Relaxed point defects in Ga4TiO8 (C2/m)

Each is one defect in a periodic cell, named by the atoms that it adds and removes. Nearby atoms may have rearranged, and its site needn't be the most stable one. Unless it was free, the lattice is the bulk crystal's, which may come from another functional.

One interstitial P atom (Ga20O40PTi5, atomic moments summing to 0.8 μB), relaxed in r2SCAN:
66
Lattice="-5.3417 0 7.8487 -6.1168 7.5577 0.0052 -6.1168 -7.5577 0.0052" pbc="T T T"
Ti -6.075 -4.57 0.018
Ti -12.171 0.009 0.016
Ti -6.096 4.582 0.024
P -8.279 0.482 0.192
O -7.197 -6.08 0.64
O -7.19 3.07 0.646
O -7.192 6.066 0.64
O -7.221 -3.194 0.682
O -5.188 -4.533 1.733
O -5.468 -1.45 1.742
O -11.273 0.024 1.732
O -5.187 4.544 1.721
O -5.266 1.503 1.756
Ga -8.073 -6.043 2.254
Ga -8.088 -3.011 2.295
Ga -8.068 3.089 2.266
Ga -8.075 6.076 2.256
O -2.989 0.011 2.396
O -9.112 4.589 2.41
O -9.078 -4.543 2.454
Ga -8.085 0.094 2.457
O -9.027 -1.49 2.629
Ga -4.906 -2.989 2.844
O -9.058 1.643 2.775
Ga -10.936 -1.5 2.855
Ga -4.872 -0.007 2.89
Ga -10.967 1.545 2.89
Ga -4.845 3.03 2.883
O -6.783 -3.021 3.644
O -12.858 -1.501 3.561
O -12.879 1.524 3.597
O -6.748 3.043 3.605
O -6.749 0.027 3.714
O -10.716 -3.056 4.224
O -4.636 -1.508 4.235
O -10.729 0.04 4.242
O -4.629 1.508 4.253
O -10.786 3.079 4.279
Ga -12.625 -3.039 4.946
Ga -12.619 0.005 4.921
Ga -6.569 -1.512 5.041
Ga -12.666 3.042 5.019
Ga -6.548 1.513 5.053
O -14.539 -0.008 5.31
O -8.445 -4.523 5.444
O -8.407 4.551 5.367
O -8.472 -1.5 5.514
O -8.45 1.498 5.543
Ga -9.421 3.04 5.54
Ga -9.427 -6.052 5.585
Ga -9.481 -3.019 5.629
Ga -9.431 6.046 5.591
Ga -9.507 -0.002 5.665
O -12.016 -1.527 5.935
O -12.265 -4.524 6.123
O -12.217 1.502 6.096
O -6.151 -0.008 6.155
O -12.29 4.546 6.158
O -10.313 -6.062 7.203
O -10.25 3.1 7.208
O -10.293 6.06 7.216
O -10.339 -3.038 7.27
O -10.383 -0.004 7.318
Ti -11.6 -1.606 7.804
O -13.525 -1.071 7.753
Ti -11.234 1.611 7.841

One interstitial P atom (Ga20O40PTi5, charge +4, atomic moments summing to 0.7 μB), loosely relaxed in r2SCAN:
66
Lattice="-5.3417 0 7.8487 -6.1168 7.5577 0.0052 -6.1168 -7.5577 0.0052" pbc="T T T"
Ti -6.182 -4.589 0.039
Ti -0.064 0.047 0.034
Ti -5.492 1.507 0.072
O -7.263 -3.01 0.593
O -7.462 0.282 0.568
O -7.463 2.746 0.566
O -7.264 6.028 0.594
O -7.308 -6.048 0.655
O -5.382 -1.427 1.721
O -5.383 4.446 1.72
O -5.35 -4.533 1.765
O -11.467 -0.005 1.769
O -5.178 1.509 1.801
Ga -8.109 -3.017 2.243
Ga -8.111 6.033 2.242
Ga -8.121 -6.048 2.329
O -9.145 -1.52 2.395
Ga -8.145 -0.016 2.403
O -9.147 1.509 2.416
Ga -8.145 3.035 2.403
O -9.146 4.537 2.396
O -9.098 -4.522 2.517
O -2.98 -0.017 2.509
Ga -4.919 -3.001 2.83
Ga -11.037 -1.538 2.834
Ga -11.035 1.511 2.878
Ga -4.86 -0.042 2.957
Ga -4.861 3.061 2.957
O -6.808 -2.991 3.604
O -12.926 -1.549 3.609
O -6.782 0.013 3.621
O -6.782 3.006 3.622
O -12.943 1.51 3.721
O -10.782 -3.009 4.263
O -4.665 -1.528 4.258
O -10.826 0.02 4.272
O -4.681 1.51 4.257
O -10.826 3 4.273
Ga -12.721 -0.083 4.894
Ga -12.722 3.101 4.894
Ga -12.684 -3.025 5.028
Ga -6.564 -1.514 5.024
Ga -6.584 1.508 5.021
O -8.457 -1.54 5.385
O -8.477 1.509 5.367
O -8.457 4.558 5.388
Ga -9.442 -0.027 5.515
Ga -9.442 3.045 5.52
Ga -9.556 -6.049 5.607
O -8.446 -4.573 5.553
Ga -9.458 -3.043 5.593
O -14.562 0.034 5.557
Ga -9.457 6.063 5.594
O -12.284 -4.535 6.138
O -12.272 -1.464 6.142
O -6.169 -0.004 6.134
O -12.274 4.482 6.142
O -12.429 1.511 6.366
O -10.211 -0.037 7.23
O -10.213 3.053 7.233
O -10.332 -6.049 7.289
O -10.301 -3.046 7.256
O -10.301 6.065 7.256
P -13.388 1.513 7.615
Ti -11.39 -1.683 7.804
Ti -11.391 4.7 7.803
